Relaxed point defects in Lu2Ge2O7 (C2/m)

Each is one defect in a periodic cell, named by the atoms that it adds and removes. Nearby atoms may have rearranged, and its site needn't be the most stable one. Unless it was free, the lattice is the bulk crystal's, which may come from another functional.

One interstitial H atom (Ge6HLu6O21, net moment 1 μB), relaxed in r2SCAN with the lattice free:
34
Lattice="-4.4847 -4.4143 4.7837 9.1001 -0.2039 -9.6352 -3.3109 0.156 14.4215" pbc="T T T"
O 6.76 -1.456 -5.862
Lu 4.737 -1.752 -4.804
O 3.989 -4.331 -2.815
Ge 2.415 -4.417 -2.036
O 2.063 -3.017 -1.051
O 5.295 -1.513 -1.039
Lu 3.386 -1.712 0.045
O 1.367 -1.378 1.048
O 0.596 -4.416 1.272
Ge 4.981 -0.072 2.681
Ge 1.318 -4.511 2.852
O -1.605 -4.423 3.442
O 4.406 -1.414 3.75
O 1.043 -3.041 3.764
Lu -1.017 -2.717 4.739
Lu 2.394 -1.621 4.774
O -2.961 -2.895 5.79
O 0.361 -1.446 5.863
O -0.677 -4.397 6.132
Ge -3.356 -4.308 6.75
Ge -0.013 -0.02 6.812
O -1.6 -0.307 7.532
O -2.708 -4.283 8.358
O -0.122 -3.144 8.873
H -0.048 -3.737 9.65
Lu -2.321 -2.47 9.739
O -4.41 -2.99 10.627
O -0.497 -1.4 10.572
O -1.835 -4.294 10.904
O -2.722 -0.752 11.408
Ge -1.081 -0.023 11.468
O -3.552 -4.34 13.065
Lu -3.301 -2.574 14.374
O -5.361 -2.923 15.375

One interstitial Zn atom (Ge12Lu12O42Zn), relaxed in r2SCAN with the lattice free:
67
Lattice="0.0284 9.0519 0.0383 -2.1246 0.0345 9.7495 7.017 -13.4938 14.603" pbc="T T T"
Lu 0.013 2.868 0.161
O 0.482 4.557 1.41
O -0.46 8.511 2.281
Ge 1.307 4.568 2.959
O 1.037 3.061 3.787
O 0.926 5.949 3.958
Lu -1.034 2.711 4.815
Lu 2.288 -1.738 4.874
O 0.484 1.487 5.849
O 0.24 -1.423 5.898
O 2.718 -0.017 6.201
O -0.636 4.454 6.222
Ge 0.086 0.075 6.802
O 1.864 4.332 7.439
Ge 3.566 0.063 7.728
Ge 0.154 4.519 7.766
O 0.838 0.021 8.385
O 3.352 -1.422 8.622
O 3.228 1.476 8.714
O -0.066 5.985 8.712
O -0.214 3.13 8.786
Lu 1.363 -1.723 9.671
Lu 1.256 1.766 9.722
Lu -1.997 6.375 9.897
O 2.623 -5.915 10.722
O 2.774 -3.044 10.682
O -0.496 -1.512 10.822
O -0.804 1.413 10.777
O 5.077 -4.504 11.058
O 1.652 0.049 11.052
Ge 2.484 -4.451 11.687
Ge -0.944 -0.068 11.709
Zn 5.807 -10.276 12.14
O 4.145 -0.189 12.089
O 0.846 -4.281 12.285
Ge 5.149 -7.703 12.461
Ge 5.985 -4.317 12.554
Ge 2.454 -0.038 12.608
O 3.377 -4.461 13.211
O -0.173 0.025 13.271
O 5.623 -2.769 13.431
O 2.167 -1.469 13.579
O 2.266 1.41 13.582
O 6.041 -5.534 13.786
Lu 3.682 -6.224 14.516
Lu 3.598 -2.747 14.634
Lu 0.286 1.767 14.581
O 1.662 -5.929 15.522
O 4.951 -10.379 15.624
O 5.098 -7.486 15.627
O 1.579 -3.063 15.627
O 4.064 -4.497 15.863
Ge 1.339 -4.542 16.539
Ge 4.75 -8.911 16.594
O 3.066 -8.695 16.967
Ge 4.916 -4.629 17.395
O 2.252 -4.528 18.025
O 5.58 -8.989 18.128
O 4.765 -3.144 18.284
O 4.53 -6.018 18.397
Lu 2.643 -2.793 19.308
Lu 2.534 -6.203 19.408
Lu 5.879 -7.308 19.571
O 4.02 -10.634 20.165
O 3.888 -7.381 20.642
O 5.424 -12.98 21.652
O 4.348 -8.805 23.086

One interstitial Al atom (AlGe12Lu12O42, net moment 1 μB), relaxed in r2SCAN with the lattice free:
67
Lattice="0.0117 9.1154 -0.0167 -2.1323 -0.0207 9.6814 7.0078 -13.6913 14.5702" pbc="T T T"
O 0.548 4.529 1.371
O -0.514 8.771 2.396
Ge 1.296 4.592 2.948
O 0.962 3.132 3.842
O 0.886 6.042 3.852
Lu 2.276 -1.702 4.871
O 0.258 -1.317 5.833
O 0.323 1.558 5.859
O 2.644 0.048 6.199
O -0.745 4.606 6.187
Ge 0.039 0.14 6.813
O 1.766 4.162 6.983
Ge 3.52 0.092 7.717
Ge 0.179 4.444 7.682
O 0.85 0.016 8.359
O 3.17 1.532 8.647
O -0.188 2.987 8.599
O 3.356 -1.376 8.659
O 0.182 5.77 8.819
Lu 4.604 -6.269 9.684
Lu 1.337 -1.719 9.668
Lu 1.226 1.747 9.714
Lu -2.005 6.241 9.825
O 2.56 -5.947 10.72
O 2.695 -3.034 10.74
O -0.611 -1.479 10.739
O -0.801 1.421 10.728
O 5.008 -4.534 10.934
O 1.724 0.028 11.026
Ge 2.441 -4.488 11.675
Ge -0.995 -0.036 11.674
O 4.166 -0.418 12.375
O 0.893 -4.431 12.493
Al 5.478 -4.35 12.604
Ge 2.476 -0.05 12.602
O 3.504 -4.51 13.112
O -0.168 0.053 13.21
O 5.686 -5.992 13.375
O 2.292 1.445 13.505
O 5.553 -2.953 13.602
O 2.097 -1.463 13.573
Lu 3.689 -6.313 14.524
Lu 6.982 -10.856 14.568
Lu 3.606 -2.715 14.574
Lu 0.243 1.785 14.551
O 1.726 -5.999 15.46
O 4.962 -10.497 15.642
O 5.106 -7.611 15.584
O 1.533 -3.1 15.567
O 4.022 -4.531 15.838
Ge 1.314 -4.601 16.438
Ge 4.694 -9.032 16.542
O 3.001 -8.79 16.826
Ge 4.825 -4.62 17.393
O 2.082 -4.553 17.999
O 5.498 -9.109 18.083
O 4.454 -6.052 18.346
O 4.617 -3.147 18.323
Lu 2.577 -2.857 19.337
Lu 5.928 -10.837 19.392
Lu 5.881 -7.368 19.381
O 3.594 -7.935 20.275
O 3.979 -10.712 20.469
Ge 3.61 -9.271 21.407
Ge 5.078 -6.357 21.893
O 5.316 -4.467 21.858
O 4.518 -9.091 22.921

One interstitial Fe atom (FeGe12Lu12O42, net moment 4 μB), relaxed in r2SCAN with the lattice free:
67
Lattice="0.0295 9.039 0.0603 -2.1279 0.0581 9.7405 7.0293 -13.4381 14.5569" pbc="T T T"
Lu -0.018 2.888 0.193
O 0.418 4.608 1.474
O -0.482 8.782 2.549
Ge 1.25 4.578 3.004
O 0.938 3.105 3.89
O 0.947 5.996 3.982
Lu 2.309 -1.675 4.912
Lu -1.057 2.795 4.919
O 0.332 -1.313 5.897
O 0.448 1.566 5.93
O 2.81 0.062 6.201
O -0.788 4.54 6.298
Ge 0.101 0.134 6.872
O 1.752 4.444 7.18
Ge 3.543 0.156 7.775
Ge 0.121 4.559 7.807
O 0.896 0.045 8.43
O 3.053 1.6 8.636
O 3.409 -1.315 8.721
O -0.156 3.16 8.824
O -0.039 6.019 8.778
Lu 1.329 -1.65 9.746
Lu 1.23 1.813 9.816
Lu -2.063 6.335 9.847
O 2.722 -3.077 10.659
O 2.669 -5.913 10.754
O -0.633 -1.38 10.79
O 5.263 -4.709 10.934
O -0.758 1.515 10.856
O 1.773 0.078 11.097
Ge 2.436 -4.457 11.707
Ge -0.983 0.042 11.766
O 0.796 -4.448 12.301
Fe 5.604 -3.442 12.331
O 4.194 -0.409 12.492
Ge 2.515 0.042 12.685
O 3.39 -4.288 13.171
O -0.129 0.134 13.286
O 5.757 -5.964 13.417
O 2.095 -1.375 13.623
O 2.365 1.542 13.59
O 5.605 -2.712 13.962
Lu 3.745 -6.052 14.494
Lu 0.3 1.864 14.603
Lu 3.618 -2.541 14.698
O 1.674 -5.798 15.487
O 5.094 -7.332 15.675
O 1.587 -2.921 15.695
O 4.828 -10.177 15.782
O 4.04 -4.377 15.935
Ge 1.302 -4.432 16.516
Ge 4.684 -8.708 16.692
O 3.056 -8.321 17.24
Ge 4.859 -4.459 17.478
O 2.121 -4.444 18.063
O 5.562 -8.875 18.201
O 4.536 -5.904 18.426
O 4.636 -3.002 18.455
Lu 2.48 -6.278 19.267
Lu 2.578 -2.76 19.371
Lu 5.966 -7.154 19.533
O 3.568 -7.847 20.31
O 3.981 -10.642 20.673
Ge 3.629 -9.096 21.521
Ge 4.525 -5.72 21.579
O 5.42 -13.14 21.857
O 4.541 -8.837 23.013

One interstitial F atom (FGe12Lu12O42, net moment 1 μB), relaxed in r2SCAN with the lattice free:
67
Lattice="0 9.1064 -0.0001 -2.1423 0.0001 9.5331 7.0871 -13.6596 14.3296" pbc="T T T"
O 0.457 4.507 1.3
O -0.554 0.274 2.489
Ge 1.223 4.458 2.867
O 1.022 5.957 3.74
O 0.856 3.032 3.813
Lu -1.037 6.292 4.739
Lu 2.335 1.738 4.789
O 0.443 -1.521 5.715
O 0.277 1.404 5.788
O 2.721 -0.028 6.111
O -0.657 4.517 6.054
Ge 0.076 -0.095 6.661
O 1.853 -4.279 7.038
Ge 3.596 -0.091 7.627
Ge 0.21 4.567 7.575
O 0.841 -0.047 8.227
O 3.348 1.376 8.544
O -0.011 3.106 8.517
O -0.184 5.991 8.514
O 3.259 -1.511 8.599
Lu 1.221 -1.791 9.539
Lu 1.321 1.673 9.528
Lu -2.065 2.762 9.522
Lu 4.617 -2.801 9.793
O 2.426 -3.344 10.417
O 2.736 -6.134 10.525
O -0.833 -1.447 10.544
O -0.66 1.438 10.547
O 5.088 -4.647 10.9
O 1.699 -0.078 10.859
Ge 2.363 -4.72 11.475
Ge -1.054 0.014 11.486
O 4.193 -8.547 11.929
F 4.193 -2.162 11.929
O 0.773 4.12 12.134
Ge 6.022 -4.72 12.382
Ge 2.567 0.059 12.371
O 3.298 -4.647 12.958
O -0.187 -0.036 13.007
O 5.65 -6.134 13.333
O 2.152 1.475 13.327
O 5.959 -3.344 13.441
O 2.277 -1.326 13.396
Lu 3.769 -2.801 14.064
Lu 7.064 -7.433 14.33
Lu 3.636 -6.355 14.316
Lu 0.286 -1.786 14.311
O 1.768 -3.122 15.211
O 5.126 -10.617 15.258
O 5.038 -7.73 15.313
O 1.614 -6.024 15.357
O 4.054 -4.56 15.595
Ge 4.789 -9.198 16.23
Ge 1.419 -4.509 16.22
O 3.122 -0.174 16.695
Ge 4.824 -4.509 17.171
O 5.665 -9.135 17.746
O 2.189 -4.56 17.795
O 4.629 -6.024 18.034
O 4.475 -3.122 18.18
Lu 5.957 -10.893 19.08
Lu 2.608 -6.354 19.075
O 3.966 -10.433 19.995
O 4.091 -7.631 20.063
Ge 3.676 -9.048 21.019
O 5.47 -4.986 21.257
O 4.544 -9.184 22.531

One interstitial N atom (Ge12Lu12NO42, net moment 1 μB), relaxed in r2SCAN with the lattice free:
67
Lattice="-0.0162 9.0034 0.0071 -2.1473 0.0116 9.6789 7.0677 13.5041 14.5564" pbc="T T T"
O 0.306 4.524 1.301
Ge 1.224 4.543 2.791
O 0.967 6.009 3.705
O 0.97 3.114 3.78
Lu -0.999 6.245 4.808
O 0.364 7.6 5.802
O 0.272 10.437 5.809
O -0.496 4.485 6.119
O 2.716 9.049 6.155
N 2.946 14.653 6.182
Ge 0.071 9.006 6.796
Ge 3.313 13.096 7.111
O -1.563 8.8 7.391
Ge 0.097 4.348 7.749
Ge 3.577 9.037 7.686
O 1.756 12.691 7.822
O 0.962 9.032 8.302
O -0.415 2.909 8.589
O -0.044 5.845 8.646
O 3.341 7.59 8.658
O 3.353 10.459 8.685
Lu 1.283 10.845 9.556
Lu 1.308 7.294 9.654
O -0.749 7.59 10.614
O -0.676 10.504 10.692
O 2.745 12.041 10.739
O 2.737 14.953 10.67
O 1.636 9.05 10.941
O 5.148 13.514 11.032
Ge -1.022 9.037 11.566
Ge 2.413 13.512 11.622
O 0.698 4.537 11.829
O 4.169 9.259 11.913
Ge 2.511 9.06 12.449
Ge 5.968 13.483 12.566
O -0.262 9.018 13.137
O 3.114 13.525 13.227
O 2.286 7.584 13.377
O 2.184 10.453 13.466
O 5.584 12.056 13.502
O 5.651 14.936 13.495
Lu 0.225 7.352 14.462
Lu 0.164 10.724 14.452
Lu 3.598 11.768 14.531
Lu 3.68 15.257 14.472
Lu 7.011 16.229 14.632
O 5.066 19.492 15.532
O 1.595 11.904 15.613
O 4.977 16.603 15.552
O 3.929 13.518 15.845
O 1.852 15.493 15.776
Ge 4.768 18.063 16.5
O 6.479 13.695 16.697
O 3.106 9.182 16.918
Ge 4.853 13.516 17.341
O 5.606 18.024 18.035
O 2.23 13.402 18.122
O 4.674 12.085 18.339
O 4.585 14.951 18.324
Lu 2.585 15.235 19.335
Lu 6 16.296 19.335
Lu 2.631 11.708 19.479
O 3.992 16.576 20.387
O 4.13 19.451 20.422
Ge 3.711 18.018 21.342
O 4.488 17.998 22.896
Lu 4.907 19.753 24.163

One interstitial B atom (BGe12Lu12O42, net moment 1 μB), relaxed in r2SCAN with the lattice free:
67
Lattice="-0.1271 8.9648 0.182 -2.0689 0.227 9.5711 7.035 13.6442 14.7419" pbc="T T T"
O 0.509 4.583 1.35
O -0.589 8.971 2.761
Ge 1.151 4.508 2.954
O 0.771 3.05 3.866
O 0.948 5.974 3.878
Lu -1.092 6.333 4.796
Lu 2.182 10.719 4.969
O 0.349 7.494 5.949
O 0.221 10.306 6.009
O -0.714 4.596 6.19
O 2.73 8.986 6.285
O 1.843 5.095 7.012
Ge 0.033 8.849 6.992
Ge 0.23 4.805 7.646
O -1.576 8.599 7.742
Ge 3.617 9.103 7.785
O 1.019 9.05 8.425
O -0.105 6.229 8.606
O 0.131 3.447 8.726
O 3.461 7.642 8.746
O 3.296 10.492 8.805
Lu -2.005 3.082 9.667
Lu 1.211 10.817 9.71
Lu 1.294 7.415 9.801
Lu 4.638 11.72 9.972
Lu 4.59 15.201 10.013
O -0.769 7.765 10.714
O -0.749 10.63 10.814
O 2.508 12.088 10.887
O 2.51 14.962 10.946
O 1.629 9.146 11.108
O 4.868 13.371 11.448
Ge -1.007 9.161 11.742
Ge 2.198 13.501 11.837
O 4.116 9.661 12.004
Ge 2.506 9.291 12.618
B 4.607 13.026 12.741
O 0.724 13.481 12.725
O -0.109 9.149 13.247
O 3.339 13.511 13.26
O 2.425 7.791 13.515
O 5.193 12.133 13.548
O 2.181 10.673 13.652
O 5.66 15.071 13.772
Lu 0.324 7.418 14.603
Lu 3.732 15.418 14.693
Lu 3.529 11.713 15.036
O 1.796 15.151 15.677
O 1.451 12.272 15.753
O 4.999 16.764 15.829
O 5.215 19.682 15.875
O 4.043 13.652 16.009
Ge 1.325 13.773 16.649
O 3.17 9.732 16.662
Ge 4.779 18.232 16.75
Ge 4.85 13.75 17.558
O 2.046 13.711 18.24
O 5.471 18.175 18.333
O 4.497 12.295 18.449
O 4.489 15.182 18.51
Lu 5.889 16.436 19.725
O 3.689 17.019 20.494
O 4.075 19.826 20.664
Ge 3.608 18.404 21.542
Ge 4.872 15.038 22.058
O 4.423 18.392 23.086
Lu 4.875 20.367 24.088
